Relaxed point defects in Zr5Ga2C3 (R-3m)

Each is one defect in a periodic cell, named by the atoms that it adds and removes. Nearby atoms may have rearranged, and its site needn't be the most stable one. Unless it was free, the lattice is the bulk crystal's, which may come from another functional.

One interstitial F atom (C21FGa14Zr35), relaxed in PBEsol with the lattice free:
71
Lattice="-8.2824 -2.8691 0 14.9084 -2.8691 0 24.8473 -4.7818 16.7469" pbc="T T T"
C 0.009 -3.813 1.408
C 3.322 -3.828 1.355
C 6.63 -3.839 1.355
C 9.949 -3.835 1.353
C 13.281 -3.846 1.408
C 1.647 -0.977 1.408
C 4.986 -0.969 1.355
Zr 4.966 -4.779 2.545
Zr 8.296 -4.774 2.53
Zr 11.588 -4.797 2.53
Zr 3.34 -1.917 2.545
Zr 6.631 -1.94 2.545
Zr 9.962 -1.934 2.53
Zr 14.918 -4.791 2.667
Ga 12.656 -6.074 4.85
Ga 9.832 -5.7 4.844
Ga 6.656 -5.06 4.85
F 14.918 -4.791 4.819
Ga 2.252 -3.24 4.85
Ga 11.622 -3.004 4.844
Ga 4.979 -2.879 4.837
Ga 8.392 -2.801 4.844
Zr 14.918 -4.791 6.986
Zr 4.958 -4.777 7.124
Zr 8.302 -4.772 7.145
Zr 11.584 -4.792 7.145
Zr 18.254 -4.78 7.124
Zr 21.542 -4.816 7.124
Zr 24.868 -4.809 7.145
C 14.917 -6.682 8.338
C 13.282 -3.845 8.338
C 16.556 -3.847 8.338
C 18.229 -6.697 8.398
C 21.539 -6.709 8.398
C 9.949 -3.835 8.41
C 19.894 -3.837 8.398
Zr 9.939 -5.755 9.637
Zr 26.525 -5.752 9.637
Zr 13.273 -5.743 9.603
Zr 16.565 -5.74 9.603
Zr 19.887 -5.748 9.64
Zr 23.199 -5.736 9.637
Zr 14.916 -2.89 9.603
Ga 19.913 -7.682 11.881
Ga 23.179 -7.674 11.88
Ga 26.536 -7.673 11.88
Ga 16.574 -7.635 11.88
Ga 14.918 -4.791 11.871
Ga 18.2 -4.802 11.881
Ga 21.55 -4.759 11.881
Zr 19.887 -5.748 14.149
Zr 24.859 -8.616 14.152
Zr 28.17 -8.615 14.157
Zr 16.573 -5.749 14.157
Zr 23.2 -5.75 14.152
Zr 26.512 -5.746 14.152
Zr 29.828 -5.749 14.157
C 29.828 -9.577 15.325
C 18.231 -6.703 15.326
C 21.543 -6.705 15.326
C 24.857 -6.704 15.327
C 28.166 -6.704 15.325
C 31.485 -6.701 15.325
C 34.797 -6.704 15.326
Zr 19.884 -7.663 16.717
Zr 23.209 -7.659 16.738
Zr 26.508 -7.654 16.738
Zr 29.826 -7.66 16.721
Zr 33.139 -7.656 16.717
Zr 36.456 -7.663 16.717
Zr 24.854 -4.799 16.738
